Relaxed surfaces of Sc13S32Ti6Rb (P-1)

Miller indices refer to the conventional cell with roughly a = 6.2 Å, b = 7.2 Å, c = 26.3 Å, alpha = 90.0°, beta = 99.0°, gamma = 90.0°. A slab's termination, or an adsorbate's site, needn't be the most stable one. Unless it was free, the lattice is the bulk crystal's, which may come from another functional.

A (001) slab (2 Rb, 64 S, 26 Sc and 12 Ti atoms), relaxed in r2SCAN+rVV10:
104
Lattice="7.1715 0 0 0.0502 12.4309 0 0 0 41.7813" pbc="T T F"
Rb 7.153 1.904 8.181
S 1.87 2.876 10.543
S 7.086 5.94 10.479
S 5.315 8.962 10.537
S 1.898 9.083 10.501
S 7.119 12.18 10.494
S 5.278 2.762 10.584
S 3.676 5.784 10.576
S 3.703 12.039 10.58
Ti 5.374 6.911 11.806
Sc 1.8 0.705 11.922
Ti 5.295 0.67 11.89
Ti 3.563 3.745 11.949
Sc 7.145 3.844 11.934
Sc 1.82 6.928 11.864
Ti 3.584 9.877 11.886
Sc 7.183 10.043 11.883
S 3.659 1.82 13.306
S 7.106 7.889 13.34
S 3.675 8.024 13.276
S 7.084 1.678 13.372
S 1.814 4.847 13.404
S 5.324 4.946 13.365
S 1.829 11.04 13.393
S 5.365 11.139 13.354
Sc 7.16 5.874 14.91
Sc 7.196 12.063 14.898
S 1.784 0.705 16.435
S 5.314 0.704 16.439
S 7.144 3.824 16.394
S 1.807 6.925 16.436
S 5.338 6.925 16.44
S 7.169 10.032 16.401
S 3.559 3.619 16.523
S 3.584 9.833 16.524
Ti 3.558 1.696 17.889
Sc 7.138 1.7 17.899
Sc 1.821 4.809 17.897
Sc 5.303 4.81 17.895
Ti 3.579 7.918 17.896
Sc 7.161 7.915 17.906
Sc 1.847 11.025 17.899
Sc 5.329 11.026 17.896
S 3.565 6.003 19.266
S 3.59 12.219 19.268
S 1.788 2.705 19.358
S 5.318 2.706 19.36
S 7.149 5.793 19.392
S 1.815 8.92 19.362
S 5.341 8.922 19.364
S 7.175 12.009 19.391
Sc 7.143 3.742 20.891
Sc 7.168 9.958 20.891
S 7.137 1.692 22.39
S 1.796 4.779 22.421
S 5.326 4.78 22.424
S 7.162 7.907 22.39
S 1.823 10.994 22.417
S 5.35 10.996 22.42
S 3.55 1.482 22.515
S 3.575 7.696 22.513
Sc 1.812 2.675 23.887
Sc 5.294 2.676 23.884
Ti 3.557 5.788 23.892
Sc 7.148 5.784 23.882
Sc 1.836 8.89 23.886
Sc 5.318 8.891 23.883
Ti 3.586 11.998 23.885
Sc 7.175 12.001 23.875
S 1.776 0.56 25.341
S 5.308 0.56 25.346
S 3.555 3.866 25.258
S 1.801 6.78 25.343
S 5.33 6.78 25.346
S 3.58 10.083 25.257
S 7.142 3.66 25.387
S 7.167 9.883 25.38
Sc 7.126 1.611 26.872
Sc 7.14 7.853 26.884
S 1.79 2.538 28.417
S 5.3 2.638 28.377
S 0.031 5.807 28.41
S 1.799 8.777 28.427
S 5.336 8.876 28.388
S 0.059 12.027 28.442
S 3.456 5.665 28.476
S 3.489 11.892 28.505
Sc 7.141 3.641 29.847
Ti 3.552 3.74 29.832
Sc 5.294 0.557 29.917
Ti 1.82 6.814 29.891
Sc 5.315 6.78 29.859
Sc 7.153 9.873 29.899
Ti 3.58 10.039 29.895
Ti 1.74 0.574 29.976
S 3.438 1.701 31.205
S 5.245 4.609 31.239
S 1.837 4.723 31.198
S 3.462 7.876 31.201
S 1.85 10.953 31.244
S 0.029 1.544 31.303
S 0.046 7.736 31.287
S 5.267 10.832 31.28
Rb 7.133 5.581 33.6

A (010) slab (2 Rb, 64 S, 26 Sc and 12 Ti atoms), relaxed in r2SCAN+rVV10 with the first 36 atoms held:
104
Lattice="6.2155 0 0 -2.4732 25.8813 0 0 0 30.2677" pbc="T T F"
S 1.002 1.545 13.367
Sc 5.113 3.007 13.389
S 3 4.469 13.365
S 5.087 7.504 13.369
Sc 2.999 9.006 13.371
S 0.834 10.38 13.431
S 2.718 15.57 13.421
Ti 0.64 16.855 13.38
S -1.318 18.368 13.379
S 0.67 21.447 13.373
Sc -1.442 22.902 13.398
S 2.669 24.369 13.373
S -0.455 15.589 15.041
S 1.773 18.303 15.041
S 3.911 1.64 15.129
Ti 1.999 3.014 15.135
S 0.081 4.385 15.129
Ti -0.004 8.99 15.121
Ti 3.66 16.927 15.146
S 3.574 21.533 15.139
Ti 1.656 22.903 15.133
S -0.256 24.277 15.139
S 1.882 7.615 15.227
S 4.11 10.328 15.227
S 0.937 10.347 16.847
S 2.821 15.538 16.836
S 0.986 1.549 16.895
Sc 5.098 3.016 16.87
S 2.986 4.471 16.894
S 4.973 7.55 16.889
Ti 3.015 9.063 16.888
Sc 0.657 16.911 16.896
S -1.431 18.414 16.899
S 0.656 21.448 16.903
Sc -1.457 22.91 16.879
S 2.653 24.372 16.9
S 3.733 2.055 7.449
S 0.232 4.08 7.492
S 1.834 7.787 7.807
S 4.331 9.979 7.756
Ti 1.982 3.047 8.314
Ti 0 8.889 8.387
Sc 5.092 3.025 9.375
Ti 3.092 8.997 9.509
S 2.725 15.606 9.599
S 0.973 1.523 9.737
S 1.044 10.368 9.741
S -1.222 18.349 9.714
S 0.532 21.481 9.714
S 2.792 24.354 9.72
S 3.009 4.529 9.771
S 5.056 7.459 9.761
Sc -1.447 22.905 9.921
Sc 0.714 16.821 9.97
S 4.14 1.574 11.427
S -0.15 4.451 11.442
S 2.092 7.554 11.41
S 3.986 10.349 11.371
Sc 3.792 16.871 11.409
Rb 2.034 13.008 11.536
Sc -0.373 19.863 11.47
S 3.747 21.396 11.535
Sc 1.649 22.89 11.459
S -0.44 24.415 11.541
Sc 3.607 25.865 11.532
Sc 1.991 2.988 11.594
Sc 4.068 5.957 11.632
Sc -0.104 8.994 11.632
S 1.686 18.355 11.639
S -0.317 15.42 11.682
S 1.969 7.563 18.629
S 3.972 10.498 18.586
Sc 3.76 16.923 18.635
Sc -0.413 19.961 18.635
Sc 0.049 0.053 18.736
S 4.096 1.503 18.727
S -0.092 4.521 18.733
Rb 1.621 12.909 18.731
Sc 1.665 22.93 18.674
Sc 2.007 3.027 18.809
Sc 4.029 6.055 18.797
S 3.806 21.466 18.825
S -0.485 24.343 18.84
Sc -0.137 9.047 18.859
S -0.33 15.568 18.897
S 1.564 18.363 18.858
Sc 5.102 3.013 20.346
Sc 2.942 9.096 20.298
S 0.863 1.563 20.548
S 2.611 15.55 20.527
S -1.4 18.459 20.507
S 0.646 21.389 20.497
S 2.683 24.394 20.53
S 3.123 4.436 20.554
S 4.877 7.569 20.553
S 0.93 10.311 20.669
Ti 0.564 16.921 20.759
Sc -1.437 22.893 20.893
Ti 3.656 17.028 21.881
Ti 1.673 22.87 21.954
S -0.676 15.939 22.512
S 1.821 18.13 22.46
S 3.423 21.837 22.776
S -0.078 23.863 22.819

A (11-2) slab (3 Rb, 96 S, 39 Sc and 18 Ti atoms), relaxed in r2SCAN+rVV10:
156
Lattice="9.5091 0 0 3.7705 26.6909 0 0 0 29.567" pbc="T T F"
S 0.731 3.533 7.903
S 4.675 6.307 7.955
S 8.788 9.623 8.143
S 3.218 12.358 8.094
Sc 2.599 5.111 8.171
Sc 10.631 11.231 8.41
S 3.848 18.887 8.401
S 11.675 24.793 8.475
S 7.571 21.085 8.811
S 2.534 0.559 8.854
Sc 4.269 25.894 9.035
S 6.67 3.802 9.144
Sc 8.73 5.038 9.244
S 1.196 6.796 9.197
S 5.217 9.864 9.298
Ti 5.664 19.882 9.292
Sc 7.277 11.176 9.427
S 9.232 12.898 9.452
S 10.164 18.39 9.769
Ti 5.391 5.499 9.932
S 8.618 24.414 9.974
Sc 1.377 2.405 10.1
Ti 4.016 11.559 10.062
S 8.761 0.852 10.233
S 3.4 3.997 10.194
Ti 11.966 19.618 10.228
S 7.403 6.95 10.32
Rb 8.041 15.77 10.307
S 4.498 21.493 10.326
Ti 10.577 25.675 10.266
Sc 9.373 8.554 10.392
S 5.857 13.059 10.396
Sc 6.751 22.886 10.414
S 1.863 10.248 10.532
S 5.627 0.844 11.018
S 6.478 18.593 10.979
Sc 8.716 19.994 11.025
S 5.156 24.716 11.013
Sc 7.233 26.302 11.063
S 10.8 21.407 11.17
S 9.532 4.188 11.415
S 4.153 7.102 11.399
Sc 2.068 5.8 11.531
S 2.513 13.356 11.503
S 8.116 10.43 11.629
Ti 10.112 12.105 11.622
S 3.142 18.779 12.258
S 11.329 24.887 12.325
S 2.098 1.328 12.422
Sc 3.798 26.586 12.438
Sc 5.232 20.289 12.49
S 7.359 21.76 12.465
S 6.101 4.459 12.576
Sc 8.075 5.969 12.596
S 10.113 7.537 12.711
S 4.581 10.672 12.68
Sc 6.581 12.208 12.663
S 8.69 13.698 12.798
S 9.315 19.143 13.381
S 7.734 25.377 13.447
Sc 6.066 0.046 13.456
Ti 11.262 20.471 13.51
S 3.767 22.014 13.541
S 8.11 1.602 13.592
Sc 4.69 6.241 13.669
Sc 3.228 12.513 13.748
S 2.556 4.896 13.811
S 10.573 11.112 13.785
S 6.732 7.837 13.867
S 5.325 14.003 13.988
S 10.022 22.239 14.54
Ti 2.777 0.341 14.641
S 6.071 19.297 14.583
S 4.523 25.514 14.599
S 4.718 1.82 14.688
Ti 7.939 20.74 14.706
Sc 12.038 23.944 14.723
Sc 6.773 3.437 14.783
Sc 5.279 9.622 14.844
Rb 3.904 16.783 14.783
S 8.829 5.055 14.879
Ti 1.26 6.534 14.926
Ti 9.378 12.826 14.861
S 3.285 8.052 14.968
S 7.296 11.327 15.027
S 11.246 14.269 14.984
S 11.993 19.563 15.579
S 10.586 25.728 15.7
S 1.482 1.979 15.756
Sc 4.58 21.053 15.819
S 6.745 22.453 15.782
Sc 8.857 0.634 15.898
S 5.437 5.273 15.975
S 4.041 11.552 16.026
Sc 7.481 6.829 16.111
S 9.583 8.189 16.12
Ti 6.055 13.095 16.057
S 8.002 14.423 16.186
S 8.627 19.868 16.769
Sc 10.737 21.357 16.904
S 12.736 22.894 16.887
S 7.204 26.029 16.856
Sc 5.472 0.906 16.971
S 7.445 2.416 16.991
S 1.94 5.547 17.145
Sc 4.01 6.979 17.129
S 9.958 11.805 17.102
Sc 2.577 13.277 17.077
S 5.988 8.679 17.242
S 4.666 14.787 17.309
Ti 7.205 21.461 17.945
S 9.202 23.136 17.938
Sc 1.97 1.075 18.036
S 5.295 20.209 18.064
S 4.015 2.687 18.152
S 13.165 26.464 18.167
S 6.517 12.159 18.397
S 7.919 6.031 18.549
Sc 10.084 7.264 18.504
Sc 8.602 13.571 18.542
S 2.653 8.85 18.554
S 10.839 14.972 18.588
S 5.945 23.318 19.035
Sc 10.566 10.68 19.153
S 3.31 12.073 19.241
S 11.46 20.506 19.171
Sc 7.944 25.011 19.175
S 9.915 26.615 19.247
S 4.786 6.023 19.334
Ti 6.74 7.891 19.301
Ti 5.351 13.948 19.339
Rb 9.277 17.796 19.26
S 0.638 2.878 19.373
Sc 2.661 4.47 19.467
Ti 3.793 22.006 19.505
Ti 8.156 1.376 19.635
S 8.699 9.152 19.593
S 7.153 15.175 19.798
S 8.085 20.668 20.115
Sc 10.04 22.39 20.14
Sc 4.817 1.836 20.323
Ti 2.145 13.684 20.275
S 12.1 23.701 20.269
S 2.842 0.079 20.37
S 6.877 3.073 20.423
Sc 3.54 7.672 20.532
S 1.504 6.316 20.713
S 9.746 12.481 20.756
S 5.642 8.773 21.092
S 3.96 14.679 21.166
Sc 6.686 22.334 21.156
Sc 1.439 1.764 21.396
S 8.53 23.943 21.424
S 4.591 21.208 21.473
S 8.872 0.567 21.612
S 3.306 3.341 21.664

A (010) slab (2 Rb, 64 S, 26 Sc and 12 Ti atoms), relaxed in r2SCAN+rVV10 with the first 52 atoms held:
104
Lattice="6.2155 0 0 -2.4732 25.8813 0 0 0 28.6337" pbc="T T F"
Sc 6.187 0.012 11.629
S 4.136 1.511 11.624
Sc 2.014 3 11.626
S -0.106 4.504 11.622
Sc 4.068 5.997 11.632
S 2.039 7.542 11.563
Sc -0.118 8.985 11.621
S 3.979 10.41 11.55
Rb 1.842 12.953 11.629
Sc 3.802 16.92 11.637
Sc -0.383 19.909 11.626
S 3.791 21.402 11.636
Sc 1.67 22.906 11.632
S -0.452 24.395 11.634
S -0.295 15.496 11.708
S 1.645 18.363 11.695
S 1.002 1.545 13.448
S 3 4.469 13.445
S 5.087 7.504 13.449
Sc 5.113 3.007 13.469
Sc 2.999 9.006 13.452
S 0.834 10.38 13.512
S 2.718 15.57 13.502
Ti 0.64 16.855 13.461
S -1.318 18.368 13.46
S 0.67 21.447 13.454
Sc -1.442 22.902 13.478
S 2.669 24.369 13.453
S -0.455 15.589 15.122
S 1.773 18.303 15.121
S 3.911 1.64 15.21
Ti 1.999 3.014 15.215
S 0.081 4.385 15.21
Ti -0.004 8.99 15.202
Ti 3.66 16.927 15.227
S 3.574 21.533 15.22
Ti 1.656 22.903 15.214
S -0.256 24.277 15.219
S 1.882 7.615 15.308
S 4.11 10.328 15.307
S 0.937 10.347 16.928
S 2.821 15.538 16.917
S 0.986 1.549 16.976
Sc 5.098 3.016 16.951
S 2.986 4.471 16.975
S 4.973 7.55 16.97
Ti 3.015 9.063 16.969
Sc 0.657 16.911 16.977
S -1.431 18.414 16.98
S 0.656 21.448 16.984
Sc -1.457 22.91 16.96
S 2.653 24.372 16.981
S 3.789 2.004 7.591
S 0.235 4.075 7.619
S -0.629 15.92 7.624
S 3.453 21.889 7.602
S -0.105 23.955 7.622
S 2.016 18.043 7.67
S 1.828 7.819 7.925
S 4.28 10.071 7.903
Ti 2.007 3.017 8.369
Ti -0.015 8.942 8.415
Ti 3.787 16.957 8.385
Ti 1.672 22.909 8.373
Sc 5.116 3.007 9.521
Sc 0.7 16.91 9.534
Sc -1.435 22.898 9.52
Ti 3.076 9.068 9.643
S 0.991 1.505 9.807
S 3.033 4.517 9.821
S 5.024 7.497 9.782
S 1.014 10.401 9.8
S 2.802 15.477 9.828
S -1.384 18.459 9.84
S 0.663 21.403 9.822
S 2.697 24.412 9.825
S 1.965 7.561 18.712
S 3.982 10.491 18.675
S 4.071 1.516 18.824
S -0.098 4.537 18.804
S 1.702 18.442 18.774
Sc -0.407 19.957 18.825
S 3.725 21.397 18.843
S -0.436 24.42 18.827
Sc 6.162 0.049 18.866
Sc 1.986 3.035 18.879
Sc 4.022 6.06 18.866
Sc -0.13 9.053 18.94
S -0.35 15.453 18.851
Sc 3.779 16.917 18.898
Sc 1.648 22.932 18.886
Rb 1.824 12.958 18.954
Ti 0.683 16.962 20.204
Sc 5.093 3.046 20.423
Sc 2.946 9.084 20.377
Sc -1.455 22.922 20.442
S 0.843 1.594 20.638
S 3.11 4.451 20.633
S 4.884 7.567 20.633
S 0.509 21.474 20.626
S 2.785 24.344 20.645
S -1.126 18.296 20.693
S 0.944 10.315 20.76
S 2.493 15.895 20.907

A (100) slab (4 Rb, 128 S, 52 Sc and 24 Ti atoms), relaxed in r2SCAN+rVV10:
208
Lattice="14.343 0 0 -0.0285 26.1505 0 0 0 28.2029" pbc="T T F"
S 3.631 3.763 7.929
S 10.641 3.76 7.927
S 9.123 9.866 8.219
S 1.932 9.888 8.259
S 3.771 17.812 8.369
S 10.945 17.848 8.402
S 5.257 10.266 8.538
S 1.723 23.98 8.517
S 12.591 24.015 8.534
S 5.143 24.188 8.515
S 9.164 24.178 8.511
S 12.461 10.297 8.562
S 14.315 4.67 8.738
S 7.143 4.593 8.767
S 7.123 18.454 8.905
S 14.279 18.443 8.962
Sc 5.341 2.95 9.415
Sc 8.933 2.944 9.416
Sc 1.89 3.159 9.391
Sc 12.382 3.16 9.387
Sc 14.312 22.353 9.374
Sc 7.189 9.034 9.466
Sc 14.328 9.017 9.489
Ti 3.649 9.085 9.516
Ti 10.801 9.138 9.513
Sc 7.15 23.212 9.597
Sc 0.005 25.329 9.611
Sc 9.01 16.916 9.66
Sc 1.854 16.955 9.667
Ti 3.656 23.026 9.681
Ti 10.663 23.039 9.688
Ti 5.382 17.041 9.756
Ti 12.496 16.988 9.773
S 14.305 1.538 9.978
S 7.133 1.296 10.064
Rb 1.858 12.634 10.14
S 5.317 7.348 10.2
S 12.473 7.363 10.205
S 14.26 15.34 10.184
S 7.055 15.365 10.211
S 1.891 21.124 10.325
S 12.399 21.14 10.329
S 5.391 21.398 10.281
S 8.921 21.401 10.282
S 3.505 1.374 10.413
S 10.767 1.376 10.413
S 1.822 7.335 10.368
S 8.992 7.326 10.355
S 10.853 15.344 10.538
S 3.69 15.356 10.53
Sc 7.131 5.699 10.929
Sc 14.286 5.745 10.935
Sc 7.188 19.697 11.06
Sc 0.007 19.552 11.207
S 3.473 10.065 11.626
S 10.622 10.077 11.637
S 7.247 10.041 11.712
S 0.081 10.078 11.736
S 14.315 23.947 11.668
S 3.543 24.04 11.675
S 10.743 24.049 11.684
S 5.302 3.985 11.762
S 8.961 3.979 11.763
S 1.811 4.052 11.776
S 12.451 4.057 11.774
S 5.3 18.031 11.862
S 8.98 17.986 11.915
S 12.466 17.964 11.904
S 7.138 24.157 11.897
S 1.811 17.92 11.974
Sc 7.129 2.264 12.374
Ti 3.553 2.467 12.405
Ti 10.696 2.462 12.406
Sc 14.301 2.437 12.503
Ti 1.779 8.439 12.513
Ti 8.964 8.453 12.477
Sc 5.349 8.551 12.489
Sc 12.483 8.562 12.501
Sc 14.304 16.231 12.618
Sc 7.143 16.316 12.584
Sc 1.841 22.335 12.634
Sc 12.44 22.327 12.63
Ti 3.534 16.223 12.719
Ti 10.707 16.252 12.71
Sc 5.311 22.455 12.653
Sc 8.97 22.47 12.663
S 1.739 0.793 13.247
S 12.535 0.784 13.244
S 0.011 6.946 13.254
S 7.183 6.947 13.262
S 5.317 0.783 13.356
S 8.954 0.79 13.354
S 3.492 7.012 13.371
S 10.658 6.998 13.362
S 1.839 14.719 13.37
S 9.001 14.797 13.356
S 7.142 20.835 13.361
S 14.311 20.818 13.406
S 5.287 14.826 13.502
S 12.434 14.811 13.513
S 3.601 20.911 13.567
S 10.672 20.914 13.567
Rb 7.231 12.219 13.964
Sc 7.116 25.262 14.141
Sc 14.291 25.26 14.062
Rb 14.205 12.153 14.239
S 3.492 3.46 14.636
S 10.764 3.457 14.636
S 1.806 9.546 14.701
S 9.001 9.561 14.69
S 14.294 3.537 14.842
S 7.124 3.554 14.797
S 12.435 9.575 14.847
S 5.254 9.653 14.833
S 3.601 17.36 14.832
S 10.778 17.373 14.841
S 1.776 23.589 14.847
S 12.482 23.582 14.849
S 7.082 17.426 14.949
S 14.253 17.425 14.941
S 5.353 23.578 14.956
S 8.901 23.588 14.958
Sc 1.782 1.916 15.55
Sc 12.466 1.901 15.54
Ti 3.559 8.149 15.484
Ti 10.729 8.12 15.493
Sc 5.252 2.036 15.569
Sc 8.996 2.045 15.573
Sc 7.132 8.141 15.585
Sc 14.293 8.056 15.619
Sc 1.744 15.821 15.714
Sc 8.953 15.81 15.702
Ti 5.314 15.933 15.69
Ti 12.472 15.918 15.726
Sc 7.135 21.934 15.7
Ti 3.54 21.905 15.798
Ti 10.74 21.909 15.797
Sc 14.307 22.108 15.829
S 5.282 6.452 16.229
S 14.298 0.214 16.306
S 1.793 6.34 16.341
S 8.97 6.408 16.299
S 12.456 6.385 16.288
S 5.282 20.32 16.427
S 8.985 20.315 16.429
S 1.791 20.386 16.441
S 12.474 20.392 16.439
S 3.55 0.331 16.527
S 10.692 0.323 16.519
S 7.121 0.425 16.535
S 7.012 14.294 16.467
S 14.189 14.331 16.491
S 3.62 14.306 16.577
S 10.813 14.295 16.566
Sc 7.086 4.82 16.996
Sc 14.248 4.674 17.143
Sc 7.15 18.626 17.268
Sc 14.305 18.672 17.274
S 3.403 9.015 17.673
S 10.583 9.028 17.665
S 5.271 17.036 17.835
S 12.444 17.046 17.848
S 3.587 22.998 17.79
S 10.668 22.995 17.79
S 1.702 2.973 17.922
S 12.515 2.97 17.921
S 5.202 3.248 17.878
S 9.037 3.231 17.874
S 0.038 9.006 17.992
S 7.176 9.031 18.019
S 1.776 17.024 18.003
S 8.963 17.009 17.998
Rb 5.234 11.738 18.063
S 14.303 23.076 18.139
S 7.131 22.833 18.225
Ti 1.711 7.331 18.447
Ti 8.94 7.383 18.429
Ti 3.437 1.345 18.522
Ti 10.773 1.332 18.515
Sc 5.238 7.416 18.536
Sc 12.426 7.456 18.543
Sc 14.286 1.16 18.606
Sc 7.059 25.193 18.592
Ti 10.635 15.233 18.69
Ti 3.443 15.286 18.687
Sc 14.246 15.338 18.737
Sc 7.108 15.354 18.714
Sc 7.124 2.018 18.829
Sc 5.203 21.212 18.812
Sc 9.054 21.211 18.816
Sc 1.752 21.422 18.788
Sc 12.503 21.428 18.787
S 7.157 5.928 19.241
S 14.313 5.917 19.298
S 14.293 19.779 19.436
S 7.121 19.701 19.465
S 8.975 14.074 19.641
S 1.95 0.184 19.688
S 12.272 0.194 19.692
S 5.37 0.392 19.686
S 8.845 0.356 19.668
S 1.836 14.105 19.665
S 10.491 6.524 19.801
S 3.322 6.559 19.834
S 5.161 14.484 19.944
S 12.312 14.505 19.984
S 3.462 20.609 20.274
S 10.795 20.612 20.276

A (-124) slab (4 Rb, 128 S, 52 Sc and 24 Ti atoms), relaxed in r2SCAN+rVV10 with the first 78 atoms held:
208
Lattice="14.3262 0 0 3.9351 27.9716 0 0 0 27.0932" pbc="T T F"
Ti 1.747 7.115 11.567
Sc 9.018 7.142 11.629
Sc 5.404 7.168 11.646
Ti 12.575 7.186 11.557
S 12.705 23.682 11.677
S 5.724 23.836 11.728
S 9.304 23.793 11.706
S 16.438 23.814 11.751
S 10.887 8.839 12.015
S 14.393 8.757 12.001
S 3.818 14.381 12.037
S 3.512 8.787 12.119
Rb 12.695 11.625 12.107
S 7.552 14.464 12.096
Sc 7.5 25.611 12.107
S 7.247 8.87 12.177
S 14.504 14.411 12.199
S 10.997 14.494 12.213
S 5.695 27.43 12.508
S 9.276 27.387 12.487
S 12.888 27.409 12.464
S 16.621 27.541 12.537
Sc 5.66 16.083 12.569
Ti 9.318 16.136 12.648
Sc 16.372 16.109 12.585
Ti 12.816 16.065 12.657
Sc 3.571 1.218 12.948
Sc 7.176 1.197 12.908
Sc 10.786 1.186 12.864
Ti 14.337 1.206 12.908
S 11.002 17.733 12.917
S 14.51 17.837 12.992
S 7.466 17.871 12.97
S 3.883 17.874 13.085
S 1.673 2.837 13.274
S 12.601 2.943 13.311
S 9.012 2.991 13.319
S 5.411 2.965 13.355
Sc 5.672 19.667 13.386
Sc 10.773 4.764 13.708
S 11.035 21.466 13.739
S 7.433 21.44 13.774
S 3.844 21.488 13.782
S 14.772 21.594 13.819
S 12.563 6.557 14.008
S 1.936 6.594 14.102
S 8.98 6.56 14.123
Sc 12.875 23.213 14.146
S 5.443 6.698 14.176
Sc 5.659 23.245 14.229
Sc 9.27 23.234 14.185
Ti 16.434 23.225 14.185
Ti 7.128 8.295 14.446
Ti 3.63 8.366 14.436
Sc 10.785 8.348 14.525
Sc 14.399 8.322 14.508
S 3.76 24.862 14.556
S 7.492 24.994 14.63
S 11.104 25.016 14.607
S 14.685 24.973 14.585
S 5.448 9.937 14.88
S 1.941 10.02 14.894
S 9.199 15.561 14.916
S 8.893 9.967 14.997
Rb 3.75 12.806 14.986
S 12.933 15.644 14.975
Sc 12.881 26.791 14.986
S 12.627 10.05 15.056
S 5.559 15.592 15.078
S 16.378 15.675 15.092
S 14.334 0.617 15.342
S 7.141 0.638 15.387
S 10.722 0.595 15.366
S 3.74 0.749 15.416
Sc 11.041 17.263 15.447
Ti 3.87 17.245 15.536
Sc 7.427 17.289 15.464
Ti 14.698 17.316 15.526
S 11.126 19.677 7.174
S 4.154 19.818 7.326
S 1.658 4.749 7.835
S 12.557 4.781 7.934
S 7.492 18.94 7.987
S 14.708 19.229 7.993
S 9.041 4.469 8.165
Sc 12.819 20.868 8.31
S 5.528 4.259 8.393
Sc 16.548 20.861 8.429
Ti 5.967 20.391 8.541
Sc 9.316 20.602 8.466
Sc 14.335 6.613 8.575
S 7.349 22.273 8.636
S 2.291 13.896 8.654
S 14.741 22.718 8.679
Sc 3.689 5.928 8.849
S 9.022 13.768 8.783
Ti 10.637 5.852 8.95
S 10.987 22.623 8.887
S 3.878 22.795 8.888
Ti 7.221 5.75 9.031
S 11.325 26.759 8.982
S 5.625 7.546 9.064
S 8.969 7.526 9.099
S 12.746 13.434 9.121
S 5.71 13.564 9.105
S 3.771 26.422 9.066
Sc 14.317 3.694 9.202
S 12.287 7.787 9.238
S 2.008 7.843 9.312
Sc 16.462 24.444 9.342
Rb 7.511 10.846 9.431
S 7.546 26.187 9.642
S 14.594 26.221 9.56
Sc 14.6 14.867 9.723
Sc 10.967 14.963 9.731
Ti 3.989 14.879 9.78
Ti 7.456 15.038 9.889
Sc 5.708 27.716 10.035
Sc 9.384 27.844 10.046
S 5.622 16.648 10.062
Ti 12.959 27.758 10.148
Sc 16.368 27.858 10.114
S 10.596 1.573 10.241
S 12.836 16.738 10.219
S 16.426 16.777 10.18
S 3.599 1.678 10.267
S 9.137 16.738 10.318
S 14.345 1.61 10.429
S 7.189 1.728 10.44
Sc 14.647 18.502 10.357
S 12.799 20.34 10.799
Sc 5.36 3.396 10.858
S 14.338 5.51 10.942
S 5.663 20.237 10.933
S 16.419 20.324 10.878
S 9.41 20.365 10.968
Ti 11.061 22.05 11.039
S 10.898 5.345 11.183
S 3.55 5.367 11.228
Sc 7.542 22.031 11.174
Sc 3.908 22.073 11.231
S 7.206 5.286 11.263
Sc 14.567 22.083 11.274
Sc 1.878 2.348 15.819
S 9.24 19.145 15.83
Sc 8.904 2.4 15.92
Sc 12.538 2.358 15.863
S 5.548 19.086 15.91
S 12.895 19.064 15.865
Ti 5.385 2.381 16.054
S 7.036 4.066 16.125
S 14.352 4.107 16.215
S 10.782 4.194 16.16
S 16.433 18.921 16.152
Sc 11.085 21.035 16.236
S 3.647 4.091 16.294
Sc 1.798 5.929 16.736
S 9.256 22.703 16.653
S 16.426 22.822 16.664
S 7.309 7.694 16.775
S 12.846 22.753 16.826
S 3.609 7.693 16.875
S 14.346 7.654 16.914
S 5.849 22.858 16.852
Ti 7.421 24.645 16.946
S 10.823 7.783 17.031
Sc 4.012 24.544 16.979
Sc 10.996 24.558 17.047
Sc 14.672 24.686 17.058
Ti 8.99 9.393 17.204
Ti 12.457 9.552 17.314
Sc 5.479 9.468 17.363
Sc 1.846 9.564 17.371
S 5.786 26.182 17.534
S 12.835 26.216 17.452
Rb 8.934 13.585 17.662
S 14.437 16.588 17.781
Sc 18.244 27.959 17.752
S 4.158 16.644 17.855
Sc 16.455 20.737 17.891
S 10.735 10.867 17.988
S 3.699 10.997 17.973
S 7.476 16.905 17.994
S 10.821 16.885 18.029
S 16.61 25.981 18.027
Ti 5.808 18.579 18.143
Ti 9.224 18.681 18.062
S 9.055 25.643 18.111
S 12.567 1.637 18.205
S 5.459 1.809 18.206
Sc 12.757 18.503 18.244
S 7.424 10.663 18.31
S 1.705 1.713 18.414
S 14.155 10.535 18.439
S 9.097 2.158 18.457
Sc 16.437 17.818 18.519
Sc 7.13 3.83 18.627
Ti 10.478 4.04 18.552
Sc 14.224 3.57 18.664
S 10.917 20.172 18.7
Sc 3.627 3.563 18.784
S 7.404 19.962 18.928
S 1.738 5.202 19.1
S 8.953 5.491 19.107
S 3.888 19.65 19.159
S 14.787 19.682 19.258
S 12.291 4.613 19.767
S 5.319 4.754 19.919
